Relaxed structures: I4/m Ti5Se4(100) on R3m BaTiO3(11-20)

2 cells of Ti5Se4(100) on 3 of BaTiO3(11-20), with [001] along [0001]; the film is strained by +1.4% and −0.4% in the plane and −0.6% along its normal. The learned potential PET-MAD placed the film on the substrate, for up to three pairs of terminations. DFT then relaxed up to 6 Å on each side of the interface, with the rest of the substrate held and the rest of the film rigid, and the same atoms of each slab alone.

The interface (21 Ba, 63 O, 24 Se and 51 Ti atoms), relaxed in r2SCAN+rVV10:
159
Lattice="4.0169 5.6645 0 -7.9878 5.6645 0 0 0 50.4" pbc="T T F"
O -2.026 4.232 7.531
O 1.975 4.232 7.531
O -2.011 9.896 7.531
Ba -4.006 5.642 8.563
Ba -0.004 5.642 8.563
Ba 3.998 5.642 8.563
O -0.041 2.667 8.706
O -4.027 8.331 8.706
O -0.026 8.331 8.706
Ti -1.997 3.031 8.786
Ti 2.004 3.031 8.786
Ti -1.982 8.695 8.786
O -6.03 6.909 10.046
O -2.029 6.909 10.046
O 1.973 6.909 10.046
O -2.031 4.158 10.197
O 1.97 4.158 10.197
O -2.016 9.822 10.197
O -4.062 5.613 11.508
O -0.061 5.613 11.508
O 3.941 5.613 11.508
Ti -5.93 5.744 11.504
Ti -1.928 5.744 11.504
Ti 2.073 5.744 11.504
Ba 0.005 2.823 11.561
Ba -3.982 8.488 11.561
Ba 0.02 8.488 11.561
O -6.026 7.002 12.925
O -2.025 7.002 12.925
O 1.977 7.002 12.925
O -2.033 4.17 12.961
O 1.969 4.17 12.961
O -2.017 9.834 12.961
O -0.06 2.771 14.356
Ti -1.955 2.886 14.356
Ti 2.047 2.886 14.356
Ba -3.989 5.661 14.356
Ba 0.013 5.661 14.356
Ba 4.014 5.661 14.356
O -4.047 8.436 14.356
O -0.045 8.436 14.356
Ti -1.939 8.551 14.356
O -2.033 4.17 15.752
O 1.969 4.17 15.752
O -6.026 7.002 15.787
O -2.025 7.002 15.787
O 1.977 7.002 15.787
O -2.017 9.834 15.752
Ba 0.005 2.829 17.183
O -4.054 5.604 17.183
O -0.053 5.604 17.183
O 3.949 5.604 17.183
Ti -5.949 5.718 17.183
Ti -1.947 5.719 17.183
Ti 2.054 5.719 17.183
Ba -3.981 8.493 17.183
Ba 0.02 8.493 17.183
O -2.033 4.17 18.614
O 1.969 4.17 18.614
O -6.026 7.002 18.579
O -2.025 7.002 18.579
O 1.977 7.002 18.579
O -2.017 9.834 18.614
O -0.06 2.771 20.01
Ti -1.955 2.886 20.01
Ti 2.047 2.886 20.01
Ba -3.989 5.661 20.01
Ba 0.013 5.661 20.01
Ba 4.014 5.661 20.01
O -4.047 8.436 20.01
O -0.045 8.436 20.01
Ti -1.939 8.551 20.01
O 1.975 4.224 21.424
O -2.009 9.838 21.428
O -2.001 4.192 21.469
O -6.015 7.021 21.472
O -2.002 7.009 21.499
O 1.978 7.036 21.512
Ba 0 2.782 22.811
Ti 1.989 5.648 22.801
Ti -6.033 5.693 22.814
Ti -1.991 5.678 22.799
Ba -4.006 8.443 22.8
Ba 0.024 8.45 22.844
O -3.999 5.565 22.874
O -0.012 5.612 22.903
O 3.97 5.615 22.863
O 2 4.157 24.161
O -6.027 6.847 24.295
O -2.049 9.78 24.252
O -1.973 4.184 24.406
O -2.027 6.928 24.359
O 1.961 6.968 24.481
Ti -2.007 8.495 25.525
O 0.038 2.623 25.566
Ti -1.843 2.865 25.627
Ti 2.037 2.987 25.575
Ba -4.05 5.573 25.575
O -4.102 8.224 25.556
O -0.116 8.413 25.706
Ba -4.002 11.26 25.711
Ba 0.021 5.598 25.774
O 1.997 4.195 26.829
O -2.459 9.658 26.992
O -1.578 3.691 27.323
Se -2.079 6.68 28.112
Se -4.097 3.786 28.387
Ti -2.539 9.118 28.783
Ti -4.379 6.156 29.134
Ti -1.822 4.327 29.171
Ti -0.086 7.315 29.642
Se -6.68 5.612 30.184
Se -4.621 8.481 30.173
Ti -2.486 6.892 30.744
Ti -4.505 4.112 30.859
Se -2.287 2.567 31.192
Se -0.332 5.312 31.172
Ti -5.046 6.602 32.008
Ti -3.064 9.465 32.049
Ti -0.458 7.602 32.53
Ti -2.435 4.745 32.589
Se 0.962 2.338 32.907
Se 2.954 5.186 32.914
Se -4.954 4.414 33.415
Se -2.946 7.236 33.354
Ti -1.519 1.988 33.634
Ti 0.475 4.789 33.635
Ti -6.952 5.825 34.283
Ti -4.944 8.657 34.283
Se -1.65 4.186 34.961
Se 0.358 7.019 34.961
Ti 0.499 2.666 35.521
Ti 2.507 5.498 35.521
Se -5.341 6.812 36.083
Se -3.333 9.644 36.083
Ti -2.046 2.344 36.76
Ti -0.038 5.176 36.76
Ti -7.486 6.203 37.393
Ti -5.478 9.036 37.393
Se -4.036 3.754 37.659
Se -2.028 6.586 37.659
Se 0.028 3 38.142
Se 2.037 5.832 38.142
Ti -4.526 6.231 38.44
Ti -2.518 9.063 38.44
Ti -1.937 4.394 39.061
Ti 0.071 7.226 39.061
Se -6.698 5.642 39.77
Se -4.69 8.474 39.77
Ti -4.507 4.086 40.259
Ti -2.499 6.918 40.259
Se -2.361 2.566 40.893
Se -0.352 5.399 40.893
Ti -4.894 6.492 41.4
Ti -2.885 9.324 41.4
Ti -2.61 4.874 42.003
Ti -0.601 7.706 42.003
Se -4.962 4.413 42.932
Se -2.954 7.245 42.932

The strained slab of I4/m Ti5Se4(100) alone (24 Se and 30 Ti atoms), relaxed in r2SCAN+rVV10:
54
Lattice="4.0169 5.6645 0 -7.9878 5.6645 0 0 0 28" pbc="T T F"
Se -4.052 3.766 6.59
Se -2.044 6.598 6.59
Ti -4.404 6.144 7.474
Ti -2.396 8.976 7.474
Ti -2.096 4.506 8.111
Ti -0.087 7.338 8.111
Se -6.66 5.615 8.604
Se -4.651 8.448 8.604
Ti -4.509 4.09 9.228
Ti -2.501 6.922 9.228
Se -2.323 2.539 9.743
Se -0.314 5.371 9.742
Ti -5.095 6.634 10.434
Ti -3.087 9.467 10.434
Ti -2.477 4.777 11.051
Ti -0.469 7.609 11.051
Se 0.942 2.355 11.39
Se 2.95 5.187 11.39
Se -4.997 4.437 11.816
Se -2.989 7.269 11.816
Ti -1.539 1.984 12.135
Ti 0.469 4.816 12.135
Ti -6.97 5.839 12.761
Ti -4.961 8.671 12.761
Se -1.668 4.201 13.439
Se 0.34 7.033 13.439
Ti 0.481 2.681 13.999
Ti 2.489 5.513 13.999
Se -5.359 6.827 14.561
Se -3.35 9.659 14.561
Ti -2.064 2.358 15.238
Ti -0.056 5.191 15.238
Ti -7.504 6.218 15.871
Ti -5.496 9.05 15.871
Se -4.054 3.769 16.137
Se -2.046 6.601 16.137
Se 0.011 3.014 16.62
Se 2.019 5.846 16.62
Ti -4.544 6.246 16.918
Ti -2.536 9.078 16.918
Ti -1.955 4.409 17.539
Ti 0.053 7.241 17.539
Se -6.716 5.657 18.248
Se -4.708 8.489 18.248
Ti -4.525 4.101 18.738
Ti -2.517 6.933 18.738
Se -2.379 2.581 19.371
Se -0.37 5.413 19.371
Ti -4.912 6.506 19.878
Ti -2.903 9.339 19.878
Ti -2.628 4.889 20.481
Ti -0.619 7.721 20.481
Se -4.98 4.427 21.41
Se -2.971 7.26 21.41
